Relaxed crystal structures

MgBeHfS4 (Pnma), relaxed in r2SCAN:
{"group": "Pnma", "cell": {"a": 12.547, "b": 7.29, "c": 5.874}, "sites": [["Mg", "4a", 0, 0, 0], ["Hf", "4c", 0.2632, 0.25, 1.0113], ["Be", "4c", 0.0874, 0.25, 0.4258], ["S", "4c", 0.0937, 0.25, 0.7754], ["S", "4c", 0.4344, 0.25, 0.2261], ["S", "8d", 0.1678, 0.0207, 0.2701]]}
